Relaxed structures from a DFT study of N on O's site in amorphous In-Ga oxide (In:Ga = 2:1)

They can include metastable forms and reference structures, such as a clean host or a free molecule. Learned potentials proposed many of the starting structures, and made any amorphous part.

A periodic cell (Ga24In48NO107, charge +1), relaxed in r2SCAN:
180
Lattice="13.2072 0 0 0 13.2072 0 0 0 13.2072" pbc="T T T"
O 4.213 12.015 0.037
In 2.685 8.247 0.105
Ga 1.613 0.388 0.228
O 12.959 0.905 0.228
O 4.7 7.674 0.206
Ga 12.592 7.621 0.291
O 0.654 9 0.294
O 12.883 3.856 0.376
In 5.411 5.671 0.383
O 9.749 11.376 0.401
In 1.657 5.121 0.562
O 3.801 4.231 0.667
Ga 11.339 4.738 0.907
O 6.393 9.853 0.953
In 11.264 12.759 0.968
O 10.114 1.24 1.103
In 7.812 11.382 1.196
In 7.142 2.7 1.368
O 6.911 4.722 1.449
O 1.791 11.989 1.411
Ga 3.535 11.257 1.515
O 12.055 6.343 1.564
O 5.3 1.696 1.728
O 2.154 6.893 1.668
In 0.207 10.592 1.665
O 8.71 7.315 1.754
O 1.905 1.351 1.889
O 3.411 9.46 1.937
In 13.133 2.481 2.012
In 3.448 2.914 2.282
In 5.42 8.682 2.264
O 1.448 3.993 2.356
O 11.2 3.801 2.516
O 12.005 11.701 2.609
O 7.242 12.727 2.707
O 5.64 6.717 2.785
Ga 9.179 8.695 2.881
O 8.701 10.395 2.868
In 7.69 5.941 2.965
In 10.051 1.874 3.131
O 0.536 9.233 3.136
O 3.968 12.14 3.113
O 12.046 1.25 3.203
O 8.13 2.62 3.155
Ga 11.521 6.696 3.246
O 10.979 8.445 3.165
Ga 2.389 0.112 3.251
In 5.612 0.513 3.498
In 2.306 8.296 3.499
O 3.582 1.417 3.912
O 3.673 4.179 3.976
In 1.524 5.129 4.125
O 5.911 9.657 4.073
O 10.101 5.845 4.194
In 8.206 11.784 4.342
O 12.859 6.236 4.41
O 8.268 7.864 4.376
In 12.123 12.782 4.439
O 9.762 0.004 4.452
O 1.124 12.823 4.463
In 4.944 5.807 4.592
In 12.268 9.358 4.564
O 7.042 5.056 4.74
O 2.885 6.683 4.726
O 0.177 3.573 4.851
In 11.404 4.242 4.925
O 5.976 1.999 5.01
O 3.029 9.643 5.006
In 4.624 11.037 5.021
O 10.016 2.724 5.212
In 7.833 3.095 5.214
O 11.391 10.997 5.31
O 6.348 12.514 5.262
Ga 6.92 8.826 5.399
Ga 9.608 7.13 5.48
In 4.029 2.755 5.592
O 0.547 8.54 5.808
O 8.183 10.21 5.92
O 11.02 8.184 5.989
N 5.984 7.208 6.089
O 3.801 12.722 6.147
In 1.814 0.151 6.338
O 12.085 0.415 6.405
In 9.959 0.724 6.434
Ga 6.165 0.76 6.544
O 2.174 2.258 6.471
O 4.443 4.688 6.512
Ga 1.964 9.444 6.498
Ga 0.876 3.516 6.56
In 12.822 6.905 6.629
O 1.259 5.365 6.678
O 7.946 1.374 6.819
O 11.453 5.312 6.892
Ga 7.123 5.756 6.922
O 5.435 10.314 6.946
O 8.738 6.72 7.016
O 4.873 7.564 6.98
In 10.44 10.281 6.982
O 7.881 4.041 7.091
In 3.099 6.317 7.115
O 1.824 11.127 7.233
O 4.924 1.994 7.441
In 7.388 11.246 7.684
O 9.421 12.06 7.656
O 12.827 3.096 7.81
O 2.312 8.183 7.87
In 3.965 11.638 7.929
O 12.351 10.332 8.081
O 6.02 12.796 8.083
O 1.09 0.198 8.309
In 12.421 1.172 8.379
O 10.302 1.542 8.415
In 4.915 3.978 8.542
Ga 11.893 4.488 8.523
Ga 0.381 11.622 8.546
In 8.393 2.667 8.581
O 6.327 5.634 8.621
In 10.022 6.774 8.64
In 5.475 8.763 8.59
O 10.139 8.918 8.568
O 7.393 9.417 8.703
O 12.209 7.219 8.776
O 3.446 5.451 9.008
In 5.132 1.072 9.4
O 10.258 4.72 9.36
Ga 11.881 9.154 9.441
O 4.043 10.089 9.366
O 6.411 2.765 9.524
O 3.506 12.809 9.634
O 12.08 12.69 9.674
In 2.271 9.056 9.791
In 9.866 13.041 9.773
O 1.355 10.913 9.889
O 12.993 4.802 9.979
O 3.653 2.555 10.091
In 8.827 9.461 10.197
O 8.379 11.649 10.192
In 2.159 1.003 10.378
O 8.523 1.511 10.437
O 8.941 7.133 10.423
O 5.38 7.621 10.399
O 0.16 1.728 10.503
In 7.045 6.098 10.495
Ga 3.978 6.34 10.509
In 0.429 6.653 10.499
O 0.13 8.733 10.596
O 10.838 10.066 10.775
O 8.076 4.314 10.889
O 2.463 7.277 11.003
O 5.616 13.129 11.041
Ga 9.877 4.441 11.202
In 4.12 11.353 11.19
Ga 7.208 2.676 11.298
O 6.034 10.479 11.276
Ga 7.079 12.034 11.4
Ga 12.573 0.26 11.454
O 4.816 5.064 11.528
In 13.154 3.478 11.572
O 10.934 3.03 11.706
O 10.732 0.222 11.787
In 0.671 10.54 11.8
O 1.114 12.717 11.764
Ga 3.779 3.362 11.921
O 1.977 4.056 11.958
O 2.738 9.898 11.954
O 5.601 2.597 12.302
O 8.483 9.224 12.254
In 6.292 8.746 12.352
O 3.005 1.331 12.477
Ga 9.85 1.703 12.512
O 0.262 6.338 12.536
O 7.079 6.734 12.524
Ga 10.62 10.146 12.602
O 10.226 5.429 12.771
In 9.142 7.273 12.85
O 8.24 2.502 12.877
In 5.178 0.649 13.026
O 12.304 11.132 13.024
O 7.175 12.82 13.046
O 10.981 8.391 13.136

A periodic cell (Ga24In48NO107, charge +1), relaxed in HSE06:
180
Lattice="13.2072 0 0 0 13.2072 0 0 0 13.2072" pbc="T T T"
In 2.678 8.265 0.143
O 4.272 11.928 0.081
O 4.681 7.687 0.174
Ga 1.529 0.329 0.299
O 12.93 0.92 0.325
Ga 12.599 7.606 0.276
O 0.65 8.982 0.345
O 12.863 3.861 0.352
In 5.382 5.701 0.375
O 9.715 11.339 0.389
In 1.64 5.105 0.562
O 3.811 4.219 0.671
Ga 11.333 4.753 0.907
In 11.229 12.714 0.881
O 6.48 9.76 0.956
O 10.156 1.228 1.166
In 7.795 11.354 1.191
In 7.083 2.71 1.317
O 6.89 4.73 1.387
O 1.746 11.922 1.373
Ga 3.485 11.256 1.542
O 12.09 6.336 1.56
O 5.27 1.676 1.729
O 2.164 6.873 1.675
O 8.779 7.294 1.747
In 0.141 10.573 1.691
O 1.867 1.312 1.947
In 13.064 2.444 1.983
O 3.417 9.447 1.951
In 3.409 2.882 2.262
O 1.424 3.957 2.331
In 5.411 8.711 2.268
O 11.16 3.789 2.478
O 12.024 11.819 2.576
O 7.138 12.614 2.716
O 5.637 6.744 2.754
In 7.661 5.967 2.87
Ga 9.268 8.677 2.871
O 8.715 10.355 2.858
O 8.053 2.521 3.108
O 3.91 12.137 3.141
In 10.004 1.848 3.151
O 11.066 8.453 3.18
O 0.6 9.35 3.231
Ga 2.372 0.126 3.309
Ga 11.671 6.714 3.268
O 12.034 1.407 3.401
In 5.589 0.503 3.491
In 2.293 8.27 3.502
O 3.571 1.426 3.927
O 3.671 4.185 3.93
In 1.57 5.144 4.048
O 5.919 9.639 4.079
O 10.306 5.842 4.231
In 8.171 11.738 4.316
O 13.114 6.47 4.35
O 8.357 7.823 4.359
In 12.097 12.808 4.433
O 9.685 13.19 4.428
O 1.11 12.851 4.522
O 7.062 5.047 4.608
In 4.974 5.807 4.557
In 12.33 9.337 4.649
O 2.928 6.673 4.725
O 0.183 3.732 4.904
In 11.372 4.138 4.943
O 5.923 1.977 5.005
O 3.09 9.594 4.988
In 4.633 11.027 5.045
In 7.75 3.09 5.144
O 9.903 2.736 5.198
Ga 6.985 8.774 5.329
O 11.405 10.991 5.296
O 6.327 12.494 5.274
Ga 9.699 7.1 5.467
In 4.015 2.79 5.565
O 8.147 10.191 5.89
O 11.076 8.169 6.006
O 0.562 8.603 5.974
N 6.047 7.191 6.063
O 3.828 12.755 6.177
In 1.882 0.238 6.329
O 11.924 0.436 6.36
In 9.844 0.696 6.407
O 2.165 2.331 6.442
O 4.493 4.71 6.444
Ga 6.079 0.743 6.543
Ga 2.096 9.384 6.51
Ga 0.879 3.598 6.611
In 12.87 6.883 6.619
O 7.862 1.357 6.788
O 1.289 5.414 6.827
O 11.53 5.277 6.87
Ga 7.178 5.79 6.921
O 7.704 3.999 7.042
O 8.835 6.639 6.991
O 4.968 7.545 6.954
O 5.371 10.345 6.98
In 10.45 10.345 6.986
In 3.164 6.311 7.117
O 1.953 11.056 7.248
O 4.886 2.024 7.451
In 7.33 11.25 7.618
O 9.337 12.053 7.62
O 12.834 3.067 7.833
O 2.497 8.186 7.902
In 3.969 11.669 7.978
O 12.334 10.392 8.097
O 5.981 12.815 8.109
O 0.976 0.123 8.174
In 12.344 1.133 8.287
O 10.216 1.574 8.358
In 5.063 4.02 8.427
Ga 0.506 11.54 8.427
In 8.3 2.612 8.508
Ga 11.908 4.482 8.527
O 10.134 8.959 8.534
O 6.413 5.683 8.618
In 10.053 6.818 8.65
In 5.457 8.78 8.58
O 7.36 9.475 8.708
O 12.206 7.247 8.776
O 3.572 5.393 8.967
In 5.078 1.101 9.43
O 10.293 4.779 9.367
Ga 11.887 9.173 9.429
O 4.063 10.114 9.416
O 6.372 2.789 9.534
O 3.443 12.829 9.668
O 11.92 12.816 9.677
In 2.292 9.074 9.812
In 9.796 13.124 9.797
O 1.328 10.907 9.895
O 13.016 4.814 9.975
O 3.635 2.499 10.227
In 8.827 9.503 10.162
O 8.404 11.674 10.253
O 8.433 1.508 10.356
O 8.942 7.163 10.395
O 5.395 7.615 10.369
O 0.203 1.732 10.529
In 7.08 6.123 10.496
Ga 4.002 6.334 10.465
In 0.425 6.671 10.484
In 2.176 0.999 10.568
O 0.135 8.739 10.59
O 10.841 10.036 10.767
O 8.076 4.326 10.91
O 2.466 7.249 10.904
O 5.579 13.114 11.047
Ga 9.882 4.444 11.18
In 4.128 11.335 11.226
Ga 7.223 2.678 11.298
O 6.044 10.478 11.312
Ga 12.513 0.29 11.376
Ga 7.065 12.046 11.413
O 4.814 5.095 11.549
In 13.176 3.493 11.559
O 10.935 3.034 11.689
In 0.634 10.53 11.807
O 0.979 12.699 11.797
O 10.714 0.258 11.875
Ga 3.829 3.431 11.927
O 1.99 4.018 11.998
O 2.7 9.886 11.958
O 8.53 9.212 12.219
O 5.627 2.577 12.334
In 6.309 8.739 12.344
O 0.302 6.353 12.52
O 7.086 6.756 12.517
O 2.97 1.175 12.594
Ga 9.915 1.765 12.622
Ga 10.56 10.09 12.584
O 10.229 5.429 12.754
In 9.151 7.264 12.832
O 8.258 2.475 12.877
In 5.139 0.615 13.04
O 12.261 11.049 13.044
O 10.982 8.355 13.128
O 7.14 12.809 13.067

A periodic cell (Ga24In48NO107, net moment 1 μB), relaxed in r2SCAN:
180
Lattice="13.2072 0 0 0 13.2072 0 0 0 13.2072" pbc="T T T"
O 4.356 12.005 0.022
O 12.914 0.845 0.095
Ga 12.607 7.655 0.083
O 4.786 7.708 0.239
Ga 1.518 0.379 0.28
O 0.693 8.974 0.347
O 12.937 3.816 0.402
O 9.761 11.421 0.36
In 1.654 5.113 0.515
In 5.438 5.715 0.471
O 3.802 4.246 0.685
Ga 11.38 4.74 0.827
In 11.251 12.845 0.935
O 6.512 9.896 0.955
O 9.971 1.248 1.08
In 7.85 11.484 1.169
In 7.142 2.786 1.402
O 12.045 6.397 1.437
Ga 3.524 11.272 1.411
O 2.261 6.894 1.498
O 1.782 12.033 1.459
O 6.891 4.806 1.62
In 0.153 10.575 1.649
O 5.295 1.772 1.74
O 8.774 7.438 1.807
O 3.497 9.489 1.836
O 1.787 1.433 1.937
In 13.147 2.675 2.301
In 3.428 2.953 2.305
In 5.495 8.808 2.291
O 1.489 4.124 2.408
O 11.187 3.858 2.485
O 11.974 11.731 2.549
O 7.237 12.81 2.681
O 8.841 10.551 2.849
O 5.683 6.86 2.892
Ga 9.282 8.843 2.902
O 3.977 12.178 3.035
O 11.972 1.212 3.082
In 10.015 1.923 3.105
In 7.734 6.1 3.051
Ga 11.539 6.744 3.127
Ga 2.36 0.091 3.158
O 8.1 2.652 3.207
In 2.368 8.247 3.191
O 0.633 9.312 3.191
O 11.066 8.509 3.284
In 5.598 0.582 3.477
O 3.542 1.407 3.928
O 3.727 4.216 4.002
O 6.135 9.907 3.983
O 10.074 5.947 4.109
In 1.502 5.192 4.212
O 12.79 6.17 4.335
In 8.176 11.861 4.321
O 8.369 8.062 4.426
O 1.099 12.792 4.383
In 12.075 12.771 4.392
O 9.759 0.054 4.48
O 2.861 6.77 4.58
O 0.06 3.438 4.694
In 4.86 5.973 4.653
In 12.501 9.248 4.73
O 3.27 9.531 4.695
O 7.087 5.174 4.838
In 11.383 4.389 4.902
In 4.66 11.096 4.906
O 5.968 2.071 5.013
O 9.964 2.878 5.247
O 6.319 12.618 5.236
In 7.801 3.171 5.263
Ga 9.751 7.278 5.41
O 11.642 10.962 5.389
Ga 6.938 9.085 5.451
In 4.024 2.815 5.583
N 6.147 7.381 5.933
O 0.811 8.326 5.916
O 8.28 10.375 5.966
O 11.186 8.183 6.094
In 1.865 0.182 6.178
Ga 2.511 8.955 6.225
O 3.731 12.536 6.169
O 12.052 0.565 6.289
In 9.961 0.829 6.446
O 2.166 2.217 6.422
Ga 0.725 3.322 6.415
O 1.325 5.107 6.432
Ga 6.211 0.816 6.547
O 4.455 4.791 6.514
Ga 7.216 5.933 6.746
O 5.557 10.163 6.778
O 7.962 1.493 6.858
O 11.661 5.255 6.933
O 8.946 6.556 6.875
In 12.914 6.956 6.993
In 10.498 10.353 6.995
O 7.464 4.084 7.255
O 4.946 2.031 7.416
O 3.615 7.948 7.449
O 2.188 10.389 7.367
In 2.894 5.95 7.477
O 9.503 12.14 7.675
O 12.873 2.937 7.842
In 7.472 11.281 7.802
In 4.083 11.467 7.923
O 6.002 12.776 8.033
O 1.014 12.946 7.988
O 12.384 10.161 8.108
In 12.495 0.955 8.341
In 5.432 4.104 8.305
Ga 0.679 11.166 8.292
In 5.543 8.445 8.403
O 10.325 1.576 8.451
Ga 11.855 4.306 8.536
O 6.425 6.198 8.477
O 1.345 7.1 8.528
O 10.028 8.994 8.545
In 9.936 6.782 8.648
In 8.529 2.774 8.695
O 7.329 9.392 8.688
O 11.938 7.23 8.947
O 10.136 4.545 9.246
O 3.811 5.239 9.168
In 2.425 8.826 9.298
In 5.051 1.093 9.356
O 4.216 9.932 9.363
O 6.464 2.726 9.533
Ga 11.746 9.15 9.559
O 3.463 12.717 9.57
O 12.012 12.677 9.718
O 1.425 10.552 9.831
In 9.892 13.03 9.81
O 12.848 4.756 10.02
O 8.262 11.728 10.06
O 3.636 2.421 10.246
In 8.739 9.496 10.195
In 0.4 6.672 10.4
O 8.966 7.132 10.442
O 0.241 1.637 10.467
In 7.063 6.184 10.537
O 5.433 7.629 10.466
In 2.24 0.905 10.604
O 8.591 1.573 10.603
Ga 4.045 6.345 10.62
O 10.688 10.224 10.737
O 8.049 4.352 10.781
O 12.991 8.663 10.891
O 2.577 7.394 11.009
O 5.57 13.18 11.011
Ga 9.867 4.446 11.18
In 4.13 11.28 11.152
Ga 7.192 2.725 11.342
O 6.08 10.524 11.309
Ga 12.57 0.178 11.438
Ga 7.043 12.114 11.375
In 13.166 3.393 11.567
O 4.886 5.091 11.649
O 10.928 3.054 11.734
O 1.142 12.603 11.732
O 10.702 0.227 11.816
In 0.731 10.417 11.76
Ga 3.824 3.419 11.919
O 2.002 4.031 11.931
O 8.461 9.22 12.229
O 2.782 10.067 12.185
O 5.607 2.623 12.34
O 0.308 6.308 12.449
In 6.325 8.774 12.374
Ga 9.755 1.716 12.456
O 2.977 1.245 12.646
O 7.142 6.726 12.589
Ga 10.665 10.216 12.571
O 10.239 5.462 12.719
O 8.256 2.743 12.913
In 9.171 7.318 12.898
In 5.166 0.677 13.035
O 12.343 11.128 12.967
O 7.23 12.937 12.995
O 10.972 8.463 13.145
In 2.762 8.245 13.16

A periodic cell (Ga24In48NO107, net moment 1 μB), relaxed in HSE06:
180
Lattice="13.2072 0 0 0 13.2072 0 0 0 13.2072" pbc="T T T"
O 4.366 11.992 0.035
O 12.891 0.816 0.122
Ga 12.617 7.655 0.079
O 4.791 7.707 0.222
Ga 1.493 0.356 0.294
O 12.957 3.82 0.387
O 0.696 8.976 0.352
O 9.749 11.393 0.367
In 1.674 5.118 0.527
In 5.438 5.718 0.451
O 3.819 4.244 0.703
Ga 11.402 4.752 0.811
In 11.241 12.791 0.926
O 6.555 9.844 0.964
O 10.034 1.235 1.148
In 7.838 11.466 1.176
In 7.141 2.789 1.392
O 12.054 6.402 1.434
Ga 3.515 11.281 1.424
O 2.266 6.911 1.471
O 1.77 12.017 1.459
O 6.901 4.808 1.58
O 5.309 1.765 1.726
In 0.151 10.565 1.658
O 8.777 7.422 1.82
O 3.506 9.492 1.839
O 1.78 1.428 1.942
In 13.144 2.675 2.283
In 3.43 2.956 2.308
In 5.489 8.801 2.284
O 1.49 4.121 2.413
O 11.208 3.859 2.454
O 12.005 11.759 2.554
O 7.209 12.775 2.683
O 5.682 6.859 2.889
Ga 9.28 8.833 2.917
O 8.824 10.537 2.858
In 7.711 6.096 3.031
O 3.956 12.183 3.046
In 10.043 1.939 3.141
Ga 11.551 6.734 3.126
Ga 2.357 0.108 3.173
O 12.001 1.266 3.178
O 8.116 2.645 3.179
In 2.36 8.254 3.18
O 0.622 9.303 3.197
O 11.062 8.495 3.296
In 5.591 0.579 3.466
O 3.554 1.42 3.912
O 3.742 4.212 4.003
O 6.094 9.881 3.986
O 10.108 5.94 4.124
In 1.494 5.189 4.219
O 12.809 6.177 4.325
In 8.167 11.864 4.314
O 8.381 8.059 4.439
O 1.112 12.814 4.411
In 12.089 12.774 4.4
O 9.742 0.051 4.478
O 2.859 6.762 4.531
In 4.851 5.975 4.644
O 0.068 3.475 4.735
In 12.498 9.232 4.738
O 3.249 9.532 4.699
O 7.103 5.17 4.812
In 11.396 4.396 4.928
In 4.646 11.086 4.912
O 5.966 2.07 4.995
O 9.956 2.899 5.231
In 7.794 3.168 5.225
O 6.293 12.618 5.22
Ga 9.767 7.273 5.408
Ga 6.936 9.083 5.438
O 11.648 10.95 5.384
In 4.032 2.821 5.575
N 6.158 7.364 5.91
O 0.81 8.333 5.938
O 8.243 10.393 5.953
O 11.202 8.169 6.096
In 1.884 0.192 6.199
Ga 2.513 8.956 6.235
O 3.719 12.511 6.185
O 12.012 0.541 6.291
In 9.938 0.816 6.431
O 2.174 2.222 6.406
Ga 0.744 3.342 6.444
O 1.357 5.117 6.446
Ga 6.195 0.81 6.532
O 4.45 4.799 6.508
Ga 7.236 5.931 6.73
O 7.945 1.488 6.822
O 5.536 10.155 6.787
O 11.701 5.252 6.946
O 8.966 6.548 6.874
In 12.92 6.967 7.01
In 10.521 10.394 7.012
O 7.467 4.076 7.221
O 4.94 2.019 7.401
O 2.203 10.381 7.385
In 2.901 5.959 7.497
O 3.619 7.946 7.455
O 9.48 12.145 7.664
In 7.471 11.286 7.79
O 12.887 2.931 7.862
In 4.097 11.468 7.938
O 6.002 12.775 8.028
O 0.981 12.94 7.972
O 12.379 10.198 8.129
In 12.463 0.951 8.311
In 5.438 4.129 8.277
Ga 0.703 11.156 8.286
O 10.307 1.604 8.399
In 5.54 8.472 8.415
O 6.44 6.186 8.459
O 1.351 7.113 8.545
O 10.034 9.014 8.526
In 8.481 2.746 8.63
Ga 11.864 4.305 8.55
In 9.948 6.798 8.641
O 7.32 9.42 8.697
O 11.94 7.25 8.944
O 3.822 5.24 9.166
O 10.158 4.576 9.266
In 2.431 8.83 9.312
In 5.04 1.107 9.355
O 4.21 9.935 9.373
O 6.417 2.77 9.516
Ga 11.751 9.158 9.56
O 3.458 12.708 9.585
O 11.942 12.76 9.733
O 1.404 10.53 9.835
In 9.84 13.112 9.82
O 12.877 4.77 10.017
O 8.276 11.735 10.075
In 8.752 9.504 10.18
O 3.616 2.392 10.267
In 0.4 6.69 10.404
O 8.958 7.146 10.403
O 5.451 7.614 10.442
O 8.532 1.591 10.458
O 0.257 1.657 10.51
In 7.086 6.19 10.514
In 2.234 0.88 10.636
Ga 4.057 6.349 10.613
O 10.691 10.198 10.745
O 8.041 4.36 10.827
O 12.988 8.662 10.9
O 2.598 7.404 11.005
O 5.571 13.177 10.997
Ga 9.864 4.444 11.173
In 4.132 11.274 11.166
Ga 7.2 2.709 11.31
O 6.067 10.511 11.325
Ga 12.542 0.222 11.442
Ga 7.034 12.098 11.369
In 0.006 3.428 11.559
O 4.874 5.097 11.657
O 1.085 12.595 11.726
O 10.666 0.266 11.841
O 10.932 3.074 11.765
In 0.717 10.42 11.766
Ga 3.844 3.429 11.903
O 2.03 4.037 11.956
O 8.476 9.199 12.206
O 2.766 10.073 12.178
O 5.609 2.605 12.316
O 0.319 6.309 12.444
In 6.346 8.767 12.374
Ga 9.838 1.755 12.575
O 7.147 6.733 12.567
Ga 10.646 10.183 12.574
O 2.959 1.183 12.657
O 10.234 5.462 12.717
O 8.242 2.628 12.897
In 9.168 7.308 12.909
In 5.166 0.665 13.025
O 12.325 11.09 12.99
O 7.202 12.892 12.998
In 2.771 8.258 13.15
O 10.969 8.438 13.143

A periodic cell (Ga24In48NO107, charge -1), relaxed in r2SCAN:
180
Lattice="13.2072 0 0 0 13.2072 0 0 0 13.2072" pbc="T T T"
O 4.33 11.992 0.019
O 12.918 0.824 0.086
Ga 12.602 7.653 0.076
O 4.782 7.708 0.237
Ga 1.517 0.364 0.288
O 0.696 8.966 0.341
O 12.947 3.804 0.415
O 9.766 11.413 0.361
In 1.651 5.114 0.523
In 5.423 5.714 0.453
O 3.802 4.244 0.684
Ga 11.388 4.73 0.833
O 6.502 9.89 0.935
In 11.262 12.832 0.937
O 9.973 1.225 1.084
In 7.851 11.463 1.156
In 7.121 2.786 1.395
O 12.068 6.383 1.435
Ga 3.533 11.288 1.446
O 2.266 6.896 1.516
O 1.782 12.023 1.459
O 6.861 4.806 1.614
In 0.165 10.562 1.642
O 5.291 1.759 1.742
O 8.79 7.396 1.779
O 3.498 9.495 1.833
O 1.784 1.427 1.942
In 13.159 2.675 2.332
In 3.441 2.975 2.328
In 5.501 8.821 2.29
O 1.502 4.125 2.413
O 11.197 3.84 2.483
O 11.985 11.714 2.55
O 7.213 12.746 2.685
O 8.841 10.497 2.826
Ga 9.332 8.801 2.857
In 7.715 6.097 3.039
O 5.69 6.899 2.953
O 11.975 1.196 3.075
In 10.011 1.903 3.104
Ga 11.606 6.724 3.138
O 3.982 12.19 3.059
Ga 2.369 0.117 3.188
O 8.085 2.62 3.194
In 2.391 8.257 3.219
O 11.113 8.491 3.247
O 0.656 9.326 3.204
In 5.613 0.579 3.489
O 3.553 1.438 3.916
O 3.729 4.257 4.024
O 6.159 9.858 4.019
O 10.147 5.918 4.111
In 1.576 5.191 4.222
O 12.861 6.17 4.34
In 8.18 11.799 4.313
O 8.434 7.994 4.378
O 1.104 12.808 4.405
In 12.076 12.764 4.393
O 9.748 0.022 4.457
O 2.89 6.803 4.621
O 0.078 3.415 4.69
In 12.494 9.262 4.721
O 3.277 9.571 4.707
O 7.093 5.18 4.821
In 4.925 6.091 4.784
In 11.409 4.356 4.906
O 5.96 2.067 5.016
In 4.712 11.1 4.951
O 9.973 2.852 5.216
In 7.802 3.177 5.244
O 6.372 12.618 5.247
Ga 9.789 7.22 5.412
Ga 7.026 8.914 5.387
O 11.598 10.955 5.376
In 4.024 2.839 5.59
O 0.782 8.375 5.944
O 8.275 10.297 5.946
O 11.191 8.177 6.082
In 1.888 0.137 6.219
N 6.131 7.46 6.22
Ga 2.449 9.076 6.238
O 3.813 12.654 6.158
O 12.017 0.539 6.292
In 9.928 0.788 6.433
O 2.172 2.196 6.419
Ga 0.746 3.312 6.415
O 1.342 5.095 6.426
O 4.447 4.819 6.528
Ga 6.2 0.828 6.554
O 7.961 1.486 6.846
Ga 7.227 5.954 6.765
O 5.488 10.322 6.838
O 11.683 5.246 6.923
O 8.988 6.513 6.879
In 12.913 6.963 6.998
In 10.449 10.33 6.982
O 7.506 4.061 7.196
O 2.122 10.629 7.203
O 4.951 2.08 7.427
In 2.881 5.998 7.467
O 3.453 8.052 7.491
In 7.398 11.267 7.743
O 9.447 12.117 7.652
O 12.872 2.939 7.834
In 4.049 11.518 7.928
O 0.991 12.988 8.031
O 12.34 10.177 8.102
O 6.018 12.842 8.062
In 5.549 8.429 8.165
In 12.466 0.966 8.334
In 5.441 4.113 8.309
Ga 0.641 11.186 8.268
O 10.308 1.563 8.439
Ga 11.853 4.306 8.531
O 10.002 8.979 8.548
O 6.507 5.999 8.559
O 1.307 7.07 8.557
In 8.52 2.777 8.667
In 9.915 6.775 8.674
O 7.286 9.424 8.703
O 11.917 7.226 8.948
O 10.133 4.53 9.246
O 3.789 5.257 9.151
O 4.196 9.959 9.345
In 5.056 1.115 9.364
In 2.468 8.783 9.381
O 6.481 2.728 9.542
Ga 11.727 9.146 9.552
O 3.452 12.744 9.578
O 11.989 12.678 9.71
O 1.387 10.49 9.77
In 9.872 13.034 9.806
O 12.818 4.741 10.038
O 8.263 11.74 10.085
In 8.707 9.527 10.183
O 3.632 2.43 10.256
In 0.376 6.657 10.406
O 5.44 7.64 10.385
O 0.228 1.636 10.472
O 8.98 7.125 10.479
In 2.226 0.912 10.6
O 8.603 1.571 10.611
In 7.068 6.176 10.552
Ga 4.075 6.357 10.588
O 10.675 10.22 10.731
O 8.065 4.347 10.83
O 12.956 8.648 10.91
O 2.581 7.356 11.037
O 5.556 13.185 11.019
In 4.133 11.272 11.131
Ga 9.88 4.428 11.185
Ga 7.204 2.722 11.347
O 6.079 10.538 11.323
Ga 12.563 0.166 11.43
Ga 7.038 12.129 11.38
In 13.163 3.381 11.583
O 4.883 5.093 11.64
In 0.722 10.409 11.729
O 1.131 12.582 11.708
O 10.7 0.211 11.822
O 10.933 3.037 11.753
Ga 3.824 3.43 11.915
O 1.996 4.021 11.943
O 2.771 10.02 12.105
O 8.453 9.22 12.221
O 5.608 2.622 12.345
In 6.311 8.77 12.343
Ga 9.752 1.697 12.461
O 0.305 6.3 12.452
O 2.963 1.225 12.642
O 7.127 6.731 12.592
Ga 10.66 10.208 12.563
O 10.258 5.456 12.718
O 8.256 2.72 12.928
In 9.172 7.31 12.865
In 5.147 0.669 13.038
O 12.343 11.112 12.961
O 7.217 12.938 13.009
In 2.758 8.244 13.17
O 10.964 8.461 13.159
